Relaxed structures from a DFT study of Ru(cyclo[CCHCHCHCHCH])(chd) adsorbed on Ru(10-15)

They can include metastable forms and reference structures, such as a clean host or a free molecule. Learned potentials proposed many of the starting structures, and made any amorphous part.

A slab (C12H13Ru101), relaxed in rev-vdW-DF2 with the first 50 atoms held:
126
Lattice="14.2115 0 0 -6.4626 11.9131 0 0 0 25" pbc="T T F"
Ru 7.378 0.919 6
Ru 6.086 3.301 6
Ru 4.793 5.684 6
Ru 3.501 8.067 6
Ru 2.208 10.449 6
Ru 0.273 0.148 6.134
Ru -1.02 2.53 6.134
Ru -2.312 4.913 6.134
Ru -3.605 7.296 6.134
Ru -4.897 9.678 6.134
Ru 4.793 1.058 6.803
Ru 3.501 3.441 6.803
Ru 2.208 5.824 6.803
Ru 0.916 8.206 6.803
Ru -0.377 10.589 6.803
Ru 11.899 0.287 6.937
Ru 10.607 2.67 6.937
Ru 9.314 5.053 6.937
Ru 8.022 7.435 6.937
Ru 6.729 9.818 6.937
Ru 2.208 1.198 7.607
Ru 0.916 3.581 7.607
Ru -0.377 5.963 7.607
Ru -1.669 8.346 7.607
Ru -2.962 10.729 7.607
Ru 9.314 0.427 7.741
Ru 8.022 2.81 7.741
Ru 6.729 5.192 7.741
Ru 5.437 7.575 7.741
Ru 4.144 9.957 7.741
Ru -0.377 1.338 8.411
Ru -1.669 3.72 8.411
Ru -2.962 6.103 8.411
Ru -4.254 8.485 8.411
Ru -5.547 10.868 8.411
Ru 6.729 0.567 8.544
Ru 5.437 2.949 8.544
Ru 4.144 5.332 8.544
Ru 2.852 7.714 8.544
Ru 1.559 10.097 8.544
Ru 11.25 1.477 9.214
Ru 9.957 3.86 9.214
Ru 8.665 6.242 9.214
Ru 7.372 8.625 9.214
Ru 6.08 11.008 9.214
Ru 4.144 0.706 9.348
Ru 2.852 3.089 9.348
Ru 1.559 5.471 9.348
Ru 0.267 7.854 9.348
Ru -1.026 10.237 9.348
Ru 8.679 1.624 10.016
Ru 7.377 4.003 10
Ru 6.085 6.387 10.005
Ru 4.801 8.772 10.016
Ru 3.5 11.149 10.031
Ru 1.57 0.852 10.112
Ru 0.281 3.23 10.124
Ru -1.018 5.607 10.129
Ru -2.314 7.993 10.124
Ru -3.601 10.381 10.126
Ru 6.087 1.756 10.79
Ru 4.79 4.14 10.795
Ru 3.495 6.524 10.793
Ru 2.203 8.904 10.806
Ru 0.9 11.288 10.799
Ru 13.174 0.973 10.932
Ru 11.881 3.365 10.933
Ru 10.589 5.74 10.918
Ru 9.295 8.126 10.924
Ru 7.998 10.51 10.933
Ru 2.184 4.274 11.648
Ru 0.894 6.63 11.635
Ru -0.385 9.05 11.614
Ru -1.703 11.418 11.627
Ru 10.586 1.113 11.738
Ru 3.483 1.879 11.655
Ru 9.278 3.489 11.746
Ru 7.983 5.878 11.728
Ru 6.712 8.257 11.74
Ru 5.401 10.642 11.76
Ru 0.88 2.014 12.33
Ru -0.383 4.36 12.328
Ru -4.304 11.548 12.331
Ru -1.683 6.823 12.393
Ru -3.028 9.202 12.37
Ru 7.988 1.27 12.467
Ru 6.682 3.627 12.473
Ru 5.38 6.007 12.475
Ru 4.133 8.389 12.469
Ru 2.801 10.774 12.477
Ru 12.608 2.163 13.077
Ru 11.293 4.528 13.133
Ru 9.95 6.941 13.107
Ru 8.697 9.378 13.077
Ru 7.414 11.728 13.087
Ru 5.485 1.448 13.217
Ru 4.192 3.814 13.228
Ru 2.906 6.189 13.225
Ru 1.587 8.528 13.264
Ru 0.243 10.95 13.316
Ru -0.835 8.524 14.095
C -2.073 6.931 14.622
C -1.657 5.544 14.84
H -0.582 5.327 14.867
C -3.442 7.247 15.063
H 2.256 8.596 15.085
C 10.247 4.82 15.203
C 9.806 6.198 15.215
C 11.641 4.533 15.28
H 9.523 4.035 15.425
H -3.664 8.249 15.437
C 0.597 11.237 15.436
H -1.596 11.305 15.52
H 7.115 0.413 15.559
H 8.803 6.421 15.59
C -0.713 10.663 15.567
H 12.009 3.58 15.671
H 2.705 10.829 15.732
C 0.208 8.421 16.01
C 1.625 8.959 15.975
C -0.896 9.329 16.074
C 1.729 10.481 16.106
H 0.087 7.445 16.488
H -1.83 9.068 16.578
H 2.213 8.477 16.778
H 1.695 10.727 17.186

A slab (C12H13Ru101), relaxed in rev-vdW-DF2 with the first 50 atoms held:
126
Lattice="14.2115 0 0 -6.4626 11.9131 0 0 0 25" pbc="T T F"
Ru 7.378 0.919 6
Ru 6.086 3.301 6
Ru 4.793 5.684 6
Ru 3.501 8.067 6
Ru 2.208 10.449 6
Ru 0.273 0.148 6.134
Ru -1.02 2.53 6.134
Ru -2.312 4.913 6.134
Ru -3.605 7.296 6.134
Ru -4.897 9.678 6.134
Ru 4.793 1.058 6.803
Ru 3.501 3.441 6.803
Ru 2.208 5.824 6.803
Ru 0.916 8.206 6.803
Ru -0.377 10.589 6.803
Ru 11.899 0.287 6.937
Ru 10.607 2.67 6.937
Ru 9.314 5.053 6.937
Ru 8.022 7.435 6.937
Ru 6.729 9.818 6.937
Ru 2.208 1.198 7.607
Ru 0.916 3.581 7.607
Ru -0.377 5.963 7.607
Ru -1.669 8.346 7.607
Ru -2.962 10.729 7.607
Ru 9.314 0.427 7.741
Ru 8.022 2.81 7.741
Ru 6.729 5.192 7.741
Ru 5.437 7.575 7.741
Ru 4.144 9.957 7.741
Ru -0.377 1.338 8.411
Ru -1.669 3.72 8.411
Ru -2.962 6.103 8.411
Ru -4.254 8.485 8.411
Ru -5.547 10.868 8.411
Ru 6.729 0.567 8.544
Ru 5.437 2.949 8.544
Ru 4.144 5.332 8.544
Ru 2.852 7.714 8.544
Ru 1.559 10.097 8.544
Ru 11.25 1.477 9.214
Ru 9.957 3.86 9.214
Ru 8.665 6.242 9.214
Ru 7.372 8.625 9.214
Ru 6.08 11.008 9.214
Ru 4.144 0.706 9.348
Ru 2.852 3.089 9.348
Ru 1.559 5.471 9.348
Ru 0.267 7.854 9.348
Ru -1.026 10.237 9.348
Ru 8.675 1.618 10.006
Ru 7.378 3.99 10.008
Ru 6.077 6.384 9.999
Ru 4.787 8.777 10.017
Ru 3.499 11.157 10.007
Ru 1.575 0.854 10.12
Ru 0.28 3.237 10.11
Ru -1.007 5.619 10.121
Ru -2.316 7.998 10.126
Ru -3.606 10.373 10.126
Ru 6.071 1.752 10.794
Ru 4.79 4.139 10.771
Ru 3.489 6.528 10.778
Ru 2.196 8.909 10.791
Ru 0.905 11.289 10.79
Ru 13.17 0.979 10.932
Ru 11.881 3.36 10.937
Ru 10.589 5.752 10.948
Ru 9.304 8.133 10.946
Ru 8.005 10.509 10.954
Ru 3.472 1.891 11.643
Ru 2.177 4.265 11.644
Ru -0.411 9.029 11.648
Ru 9.292 3.492 11.734
Ru 8.037 5.804 11.712
Ru 0.9 6.636 11.656
Ru 6.672 8.335 11.731
Ru 5.411 10.658 11.739
Ru -1.704 11.421 11.655
Ru 10.584 1.119 11.751
Ru 0.87 2.019 12.332
Ru -0.419 4.399 12.331
Ru -1.67 6.764 12.33
Ru -2.967 9.166 12.322
Ru -4.287 11.611 12.327
Ru 7.967 1.246 12.469
Ru 6.689 3.582 12.471
Ru 5.381 6.003 12.529
Ru 4.071 8.45 12.481
Ru 2.79 10.77 12.471
Ru 12.583 2.199 13.089
Ru 11.322 4.567 13.086
Ru 7.411 11.78 13.089
Ru 5.489 1.394 13.233
Ru 10 6.926 13.175
Ru 1.546 8.617 13.226
Ru 8.673 9.367 13.219
Ru 0.305 10.968 13.229
Ru 4.153 3.759 13.3
Ru 2.806 6.229 13.326
Ru 7.37 7.063 13.76
H -4.302 10.139 14.229
C 5.622 6.258 14.601
C 4.476 7.119 14.88
H 4.635 8.21 14.887
C 5.485 4.862 15.012
H 6.392 4.271 15.175
C -3.556 7.317 15.219
H -2.491 9.206 15.244
C -4.621 9.611 15.344
C 4.232 4.326 15.416
C 3.068 5.194 15.418
C 3.25 6.617 15.413
H -2.683 6.688 15.425
C 9.375 6.702 15.415
C 8.275 8.935 15.409
H 9.324 5.637 15.659
C 8.193 7.509 15.679
C -3.402 8.754 15.677
H 2.124 4.784 15.781
H 7.432 9.541 15.751
H 4.19 3.371 15.947
H 2.524 7.286 15.88
H -4.634 10.577 15.871
H 7.469 7.157 16.42
H -3.269 8.763 16.779

A slab (C12H13Ru101), relaxed in rev-vdW-DF2 with the first 50 atoms held:
126
Lattice="14.2115 0 0 -6.4626 11.9131 0 0 0 25" pbc="T T F"
Ru 7.378 0.919 6
Ru 6.086 3.301 6
Ru 4.793 5.684 6
Ru 3.501 8.067 6
Ru 2.208 10.449 6
Ru 0.273 0.148 6.134
Ru -1.02 2.53 6.134
Ru -2.312 4.913 6.134
Ru -3.605 7.296 6.134
Ru -4.897 9.678 6.134
Ru 4.793 1.058 6.803
Ru 3.501 3.441 6.803
Ru 2.208 5.824 6.803
Ru 0.916 8.206 6.803
Ru -0.377 10.589 6.803
Ru 11.899 0.287 6.937
Ru 10.607 2.67 6.937
Ru 9.314 5.053 6.937
Ru 8.022 7.435 6.937
Ru 6.729 9.818 6.937
Ru 2.208 1.198 7.607
Ru 0.916 3.581 7.607
Ru -0.377 5.963 7.607
Ru -1.669 8.346 7.607
Ru -2.962 10.729 7.607
Ru 9.314 0.427 7.741
Ru 8.022 2.81 7.741
Ru 6.729 5.192 7.741
Ru 5.437 7.575 7.741
Ru 4.144 9.957 7.741
Ru -0.377 1.338 8.411
Ru -1.669 3.72 8.411
Ru -2.962 6.103 8.411
Ru -4.254 8.485 8.411
Ru -5.547 10.868 8.411
Ru 6.729 0.567 8.544
Ru 5.437 2.949 8.544
Ru 4.144 5.332 8.544
Ru 2.852 7.714 8.544
Ru 1.559 10.097 8.544
Ru 11.25 1.477 9.214
Ru 9.957 3.86 9.214
Ru 8.665 6.242 9.214
Ru 7.372 8.625 9.214
Ru 6.08 11.008 9.214
Ru 4.144 0.706 9.348
Ru 2.852 3.089 9.348
Ru 1.559 5.471 9.348
Ru 0.267 7.854 9.348
Ru -1.026 10.237 9.348
Ru 8.669 1.618 10.001
Ru 7.378 4.003 10.006
Ru 6.093 6.387 10.015
Ru 4.795 8.769 10.029
Ru 3.509 11.152 10.014
Ru 1.574 0.848 10.124
Ru 0.273 3.229 10.131
Ru -1.021 5.605 10.121
Ru -2.312 7.996 10.118
Ru -3.601 10.383 10.112
Ru 6.08 1.756 10.797
Ru 4.787 4.145 10.795
Ru 3.5 6.52 10.79
Ru 2.201 8.906 10.785
Ru 0.915 11.283 10.794
Ru 13.174 0.98 10.928
Ru 11.882 3.361 10.917
Ru 10.59 5.746 10.924
Ru 9.29 8.128 10.933
Ru 8.004 10.504 10.933
Ru 3.474 1.892 11.649
Ru 2.191 4.254 11.646
Ru 0.913 6.665 11.624
Ru -0.426 9.04 11.616
Ru 9.274 3.492 11.73
Ru 8.002 5.874 11.742
Ru 5.416 10.642 11.741
Ru -1.686 11.412 11.654
Ru 10.568 1.101 11.752
Ru 6.695 8.259 11.757
Ru 0.908 1.984 12.323
Ru -3.015 9.169 12.33
Ru -4.291 11.545 12.33
Ru -0.409 4.43 12.405
Ru -1.725 6.824 12.363
Ru 7.969 1.238 12.476
Ru 6.674 3.62 12.475
Ru 5.428 6.004 12.472
Ru 4.11 8.391 12.47
Ru 2.815 10.797 12.47
Ru 12.562 2.142 13.125
Ru 11.231 4.565 13.107
Ru 9.995 6.997 13.074
Ru 8.705 9.348 13.087
Ru 7.435 11.7 13.076
Ru 5.482 1.432 13.231
Ru 4.201 3.809 13.23
Ru 0.322 10.95 13.232
Ru 2.865 6.147 13.293
Ru 1.546 8.572 13.316
Ru 0.489 6.228 14.082
C -0.801 4.704 14.659
H 0.749 3.146 14.825
C -0.332 3.331 14.814
C -2.189 4.948 15.071
C -1.199 2.272 15.246
C 11.605 2.499 15.217
C 11.108 3.857 15.229
H 3.263 6.402 15.343
H -2.465 5.94 15.437
C 2.12 8.27 15.389
C 0.766 8.71 15.413
H 10.924 1.688 15.481
C 2.201 6.779 15.459
H -1.239 7.832 15.516
H 13.433 1.345 15.645
H 10.096 4.039 15.599
C -0.177 7.57 15.624
H 2.961 8.906 15.686
H 0.494 9.729 15.727
H 1.548 5.118 16.719
C 1.594 6.217 16.761
C 0.18 6.829 16.924
H -0.561 6.043 17.136
H 2.25 6.482 17.612
H 0.154 7.534 17.777

A slab (C12H13Ru101), relaxed in rev-vdW-DF2 with the first 50 atoms held:
126
Lattice="14.2115 0 0 -6.4626 11.9131 0 0 0 25" pbc="T T F"
Ru 7.378 0.919 6
Ru 6.086 3.301 6
Ru 4.793 5.684 6
Ru 3.501 8.067 6
Ru 2.208 10.449 6
Ru 0.273 0.148 6.134
Ru -1.02 2.53 6.134
Ru -2.312 4.913 6.134
Ru -3.605 7.296 6.134
Ru -4.897 9.678 6.134
Ru 4.793 1.058 6.803
Ru 3.501 3.441 6.803
Ru 2.208 5.824 6.803
Ru 0.916 8.206 6.803
Ru -0.377 10.589 6.803
Ru 11.899 0.287 6.937
Ru 10.607 2.67 6.937
Ru 9.314 5.053 6.937
Ru 8.022 7.435 6.937
Ru 6.729 9.818 6.937
Ru 2.208 1.198 7.607
Ru 0.916 3.581 7.607
Ru -0.377 5.963 7.607
Ru -1.669 8.346 7.607
Ru -2.962 10.729 7.607
Ru 9.314 0.427 7.741
Ru 8.022 2.81 7.741
Ru 6.729 5.192 7.741
Ru 5.437 7.575 7.741
Ru 4.144 9.957 7.741
Ru -0.377 1.338 8.411
Ru -1.669 3.72 8.411
Ru -2.962 6.103 8.411
Ru -4.254 8.485 8.411
Ru -5.547 10.868 8.411
Ru 6.729 0.567 8.544
Ru 5.437 2.949 8.544
Ru 4.144 5.332 8.544
Ru 2.852 7.714 8.544
Ru 1.559 10.097 8.544
Ru 11.25 1.477 9.214
Ru 9.957 3.86 9.214
Ru 8.665 6.242 9.214
Ru 7.372 8.625 9.214
Ru 6.08 11.008 9.214
Ru 4.144 0.706 9.348
Ru 2.852 3.089 9.348
Ru 1.559 5.471 9.348
Ru 0.267 7.854 9.348
Ru -1.026 10.237 9.348
Ru 8.662 1.61 10.013
Ru 7.374 4.006 10.01
Ru 6.083 6.39 10.008
Ru 4.796 8.772 10.01
Ru 3.502 11.146 10.011
Ru 1.567 0.848 10.118
Ru 0.276 3.234 10.127
Ru -1.022 5.61 10.117
Ru -2.308 8.003 10.118
Ru -3.603 10.38 10.114
Ru 6.08 1.752 10.764
Ru 4.769 4.149 10.789
Ru 3.488 6.524 10.794
Ru 2.206 8.902 10.799
Ru 0.912 11.289 10.795
Ru 13.176 0.979 10.944
Ru 11.898 3.349 10.92
Ru 10.6 5.737 10.946
Ru 9.296 8.124 10.945
Ru 8.001 10.51 10.94
Ru 3.451 1.886 11.637
Ru -1.702 11.401 11.636
Ru 9.277 3.563 11.722
Ru 2.183 4.254 11.656
Ru 8.006 5.893 11.709
Ru 0.891 6.64 11.656
Ru -0.402 9.034 11.662
Ru 5.415 10.642 11.74
Ru 10.602 1.089 11.755
Ru 6.703 8.26 11.755
Ru 0.895 2.015 12.339
Ru -0.408 4.406 12.324
Ru -1.684 6.827 12.319
Ru -3.016 9.163 12.338
Ru -4.299 11.548 12.337
Ru 8.017 1.28 12.527
Ru 6.679 3.646 12.462
Ru 5.365 6.048 12.462
Ru 4.099 8.389 12.475
Ru 2.797 10.754 12.482
Ru 12.549 2.179 13.117
Ru 10.025 6.978 13.089
Ru 8.698 9.347 13.089
Ru 7.424 11.732 13.087
Ru 5.403 1.306 13.247
Ru 11.23 4.563 13.2
Ru 2.89 6.199 13.234
Ru 1.61 8.568 13.237
Ru 0.309 10.895 13.229
Ru 4.177 3.794 13.297
Ru 9.915 2.377 13.905
C 7.856 2.505 14.43
C 7.341 3.875 14.502
H 8.055 4.698 14.479
C 6.952 1.487 14.986
C 6.009 4.184 14.964
C -1.951 4.053 15.148
H -0.864 4.175 15.1
H 5.786 5.22 15.233
H 7.389 0.544 15.335
C 11.727 2.705 15.348
C 5.1 3.148 15.314
C -2.778 5.199 15.334
C 5.606 1.791 15.372
H -2.243 6.152 15.386
H 12.455 1.878 15.462
H 9.302 5.485 15.627
H 5.042 1.047 15.943
H 4.195 3.387 15.883
C 10.42 2.563 15.955
C 10.177 5.123 16.189
H 10.208 1.575 16.389
C 9.899 3.726 16.779
H 8.82 3.603 16.964
H 10.295 5.841 17.021
H 10.389 3.664 17.77

A slab (C12H13Ru101), relaxed in rev-vdW-DF2 with the first 50 atoms held:
126
Lattice="14.2115 0 0 -6.4626 11.9131 0 0 0 25" pbc="T T F"
Ru 7.378 0.919 6
Ru 6.086 3.301 6
Ru 4.793 5.684 6
Ru 3.501 8.067 6
Ru 2.208 10.449 6
Ru 0.273 0.148 6.134
Ru -1.02 2.53 6.134
Ru -2.312 4.913 6.134
Ru -3.605 7.296 6.134
Ru -4.897 9.678 6.134
Ru 4.793 1.058 6.803
Ru 3.501 3.441 6.803
Ru 2.208 5.824 6.803
Ru 0.916 8.206 6.803
Ru -0.377 10.589 6.803
Ru 11.899 0.287 6.937
Ru 10.607 2.67 6.937
Ru 9.314 5.053 6.937
Ru 8.022 7.435 6.937
Ru 6.729 9.818 6.937
Ru 2.208 1.198 7.607
Ru 0.916 3.581 7.607
Ru -0.377 5.963 7.607
Ru -1.669 8.346 7.607
Ru -2.962 10.729 7.607
Ru 9.314 0.427 7.741
Ru 8.022 2.81 7.741
Ru 6.729 5.192 7.741
Ru 5.437 7.575 7.741
Ru 4.144 9.957 7.741
Ru -0.377 1.338 8.411
Ru -1.669 3.72 8.411
Ru -2.962 6.103 8.411
Ru -4.254 8.485 8.411
Ru -5.547 10.868 8.411
Ru 6.729 0.567 8.544
Ru 5.437 2.949 8.544
Ru 4.144 5.332 8.544
Ru 2.852 7.714 8.544
Ru 1.559 10.097 8.544
Ru 11.25 1.477 9.214
Ru 9.957 3.86 9.214
Ru 8.665 6.242 9.214
Ru 7.372 8.625 9.214
Ru 6.08 11.008 9.214
Ru 4.144 0.706 9.348
Ru 2.852 3.089 9.348
Ru 1.559 5.471 9.348
Ru 0.267 7.854 9.348
Ru -1.026 10.237 9.348
Ru 8.669 1.61 10.005
Ru 7.366 3.998 10.013
Ru 6.081 6.392 10.014
Ru 4.798 8.77 10.011
Ru 3.503 11.146 10.009
Ru 1.566 0.848 10.117
Ru 0.278 3.231 10.117
Ru -1.019 5.62 10.129
Ru -2.314 7.991 10.121
Ru -3.603 10.386 10.118
Ru 6.077 1.762 10.77
Ru 4.785 4.14 10.798
Ru 3.489 6.53 10.798
Ru 2.204 8.899 10.793
Ru 0.909 11.27 10.79
Ru 13.168 0.98 10.942
Ru 10.593 5.746 10.937
Ru 8.004 10.506 10.947
Ru 11.881 3.371 10.952
Ru 9.299 8.139 10.95
Ru 3.457 1.89 11.635
Ru -1.705 11.402 11.638
Ru 10.597 1.11 11.714
Ru 9.325 3.457 11.719
Ru 2.18 4.27 11.663
Ru 7.973 5.917 11.727
Ru 0.879 6.659 11.656
Ru 6.707 8.262 11.733
Ru -0.413 9.045 11.656
Ru 5.41 10.647 11.75
Ru 0.861 2.011 12.34
Ru -0.387 4.402 12.334
Ru -1.698 6.776 12.334
Ru -2.964 9.214 12.313
Ru -4.301 11.55 12.339
Ru 8.008 1.235 12.475
Ru 6.726 3.638 12.522
Ru 5.354 6.019 12.481
Ru 4.098 8.39 12.477
Ru 2.826 10.733 12.464
Ru 12.592 2.217 13.09
Ru 11.221 4.559 13.116
Ru 8.739 9.353 13.135
Ru 7.405 11.739 13.091
Ru 4.134 3.847 13.23
Ru 2.888 6.21 13.239
Ru 9.941 6.989 13.154
Ru 1.601 8.571 13.232
Ru 5.345 1.438 13.251
Ru 0.29 10.962 13.296
Ru 8.689 4.643 13.875
C 7.733 2.823 14.443
C 8.615 1.658 14.517
H 9.695 1.826 14.519
H 7.309 5.734 14.777
C 8.152 0.363 14.952
C 6.384 2.603 14.984
C 9.17 8.043 15.047
C -3.795 7.311 15.202
H -4.898 9.15 15.195
H 2.44 11.522 15.203
C 6.79 0.149 15.306
H 5.819 3.476 15.335
H -2.839 7.829 15.31
C 5.915 1.304 15.366
H 7.024 7.94 15.386
C 10.358 5.901 15.489
H -2.9 5.391 15.682
C 7.853 5.976 15.778
C 7.953 7.508 15.79
H 4.991 1.228 15.947
C 9.152 5.223 15.863
H 0.053 11.173 15.885
H 9.232 4.374 16.547
H 7.134 5.607 16.525
H 8.032 7.838 16.845
